Relaxed structures: ScRh4In3

Shear strain was applied to ScRh4In3 between [1-100] and [0001]. The strain is the decrease of the right angle between them, in hundredths of a radian. Indices refer to the conventional cell of the ordered crystal (R-3m). On the cubic axes of the simpler crystal in which Sc and In aren't told apart, [0001] is of the type <111> and [1-100] is of the type <211>. Only the atoms relaxed in the strained cells.

ScRh4In3 (R-3m), relaxed in HSEsol:
{"group": "R-3m", "cell": {"a": 4.483, "c": 21.874}, "sites": [["In", "3b", 0, 0, 0.5], ["In", "6c", 0, 0, 0.2517], ["Rh", "6c", 0, 0, 0.1252], ["Rh", "6c", 0, 0, 0.376], ["Sc", "3a", 0, 0, 0]]}

ScRh4In3 (R-3m), +2.25% shear strain between [1-100] and [0001], relaxed in r2SCAN:
{"group": "C2/m", "cell": {"a": 7.853, "b": 4.534, "c": 7.764, "beta": 108.41}, "sites": [["In", "2d", 0, 0.5, 0.5], ["In", "4i", 0.2477, 0.5, 0.2443], ["Rh", "4i", 0.1237, 0.5, 0.8714], ["Rh", "4i", 0.1249, 0, 0.3758], ["Sc", "2a", 0, 0, 0]]}

ScRh4In3 (R-3m), +2.25% shear strain between [1-100] and [0001], relaxed in PBEsol:
{"group": "C2/m", "cell": {"a": 7.81, "b": 4.509, "c": 7.723, "beta": 108.4}, "sites": [["In", "2d", 0, 0.5, 0.5], ["In", "4i", 0.2476, 0.5, 0.2438], ["Rh", "4i", 0.1236, 0.5, 0.8712], ["Rh", "4i", 0.125, 0, 0.376], ["Sc", "2a", 0, 0, 0]]}

ScRh4In3 (R-3m), +2.25% shear strain between [1-100] and [0001], relaxed in HSE06:
{"group": "C2/m", "cell": {"a": 7.837, "b": 4.524, "c": 7.753, "beta": 108.4}, "sites": [["In", "2d", 0, 0.5, 0.5], ["In", "4i", 0.2479, 0.5, 0.2448], ["Rh", "4i", 0.124, 0.5, 0.8722], ["Rh", "4i", 0.1247, 0, 0.3752], ["Sc", "2a", 0, 0, 0]]}

ScRh4In3 (R-3m), +2.25% shear strain between [1-100] and [0001], relaxed in HSEsol:
{"group": "C2/m", "cell": {"a": 7.765, "b": 4.483, "c": 7.682, "beta": 108.4}, "sites": [["In", "2d", 0, 0.5, 0.5], ["In", "4i", 0.2479, 0.5, 0.2449], ["Rh", "4i", 0.1239, 0.5, 0.872], ["Rh", "4i", 0.1248, 0, 0.3755], ["Sc", "2a", 0, 0, 0]]}

ScRh4In3 (R-3m), +4.5% shear strain between [1-100] and [0001], relaxed in r2SCAN:
{"group": "C2/m", "cell": {"a": 7.855, "b": 4.534, "c": 7.71, "beta": 107.25}, "sites": [["In", "2d", 0, 0.5, 0.5], ["In", "4i", 0.2472, 0.5, 0.2442], ["Rh", "4i", 0.1236, 0.5, 0.8713], ["Rh", "4i", 0.1245, 0, 0.3757], ["Sc", "2a", 0, 0, 0]]}

ScRh4In3 (R-3m), +4.5% shear strain between [1-100] and [0001], relaxed in PBEsol:
{"group": "C2/m", "cell": {"a": 7.811, "b": 4.509, "c": 7.669, "beta": 107.25}, "sites": [["In", "2d", 0, 0.5, 0.5], ["In", "4i", 0.2472, 0.5, 0.2438], ["Rh", "4i", 0.1234, 0.5, 0.8712], ["Rh", "4i", 0.1246, 0, 0.3759], ["Sc", "2a", 0, 0, 0]]}

ScRh4In3 (R-3m), +4.5% shear strain between [1-100] and [0001], relaxed in HSE06:
{"group": "C2/m", "cell": {"a": 7.838, "b": 4.524, "c": 7.699, "beta": 107.24}, "sites": [["In", "2d", 0, 0.5, 0.5], ["In", "4i", 0.2474, 0.5, 0.2448], ["Rh", "4i", 0.1239, 0.5, 0.8721], ["Rh", "4i", 0.1242, 0, 0.3751], ["Sc", "2a", 0, 0, 0]]}

ScRh4In3 (R-3m), +4.5% shear strain between [1-100] and [0001], relaxed in HSEsol:
{"group": "C2/m", "cell": {"a": 7.767, "b": 4.483, "c": 7.628, "beta": 107.24}, "sites": [["In", "2d", 0, 0.5, 0.5], ["In", "4i", 0.2475, 0.5, 0.2449], ["Rh", "4i", 0.1238, 0.5, 0.872], ["Rh", "4i", 0.1244, 0, 0.3754], ["Sc", "2a", 0, 0, 0]]}

ScRh4In3 (R-3m), +6.75% shear strain between [1-100] and [0001], relaxed in r2SCAN:
{"group": "C2/m", "cell": {"a": 7.857, "b": 4.534, "c": 7.656, "beta": 106.09}, "sites": [["In", "2d", 0, 0.5, 0.5], ["In", "4i", 0.2466, 0.5, 0.2442], ["Rh", "4i", 0.1235, 0.5, 0.8712], ["Rh", "4i", 0.1239, 0, 0.3756], ["Sc", "2a", 0, 0, 0]]}

ScRh4In3 (R-3m), +6.75% shear strain between [1-100] and [0001], relaxed in PBEsol:
{"group": "C2/m", "cell": {"a": 7.814, "b": 4.509, "c": 7.615, "beta": 106.09}, "sites": [["In", "2d", 0, 0.5, 0.5], ["In", "4i", 0.2467, 0.5, 0.2437], ["Rh", "4i", 0.1233, 0.5, 0.871], ["Rh", "4i", 0.1242, 0, 0.3758], ["Sc", "2a", 0, 0, 0]]}

ScRh4In3 (R-3m), +6.75% shear strain between [1-100] and [0001], relaxed in HSE06:
{"group": "C2/m", "cell": {"a": 7.841, "b": 4.524, "c": 7.645, "beta": 106.08}, "sites": [["In", "2d", 0, 0.5, 0.5], ["In", "4i", 0.2468, 0.5, 0.2447], ["Rh", "4i", 0.1237, 0, 0.375], ["Rh", "4i", 0.1239, 0.5, 0.872], ["Sc", "2a", 0, 0, 0]]}

ScRh4In3 (R-3m), +6.75% shear strain between [1-100] and [0001], relaxed in HSEsol:
{"group": "C2/m", "cell": {"a": 7.769, "b": 4.483, "c": 7.574, "beta": 106.08}, "sites": [["In", "2d", 0, 0.5, 0.5], ["In", "4i", 0.247, 0.5, 0.2448], ["Rh", "4i", 0.1237, 0.5, 0.8719], ["Rh", "4i", 0.1239, 0, 0.3753], ["Sc", "2a", 0, 0, 0]]}
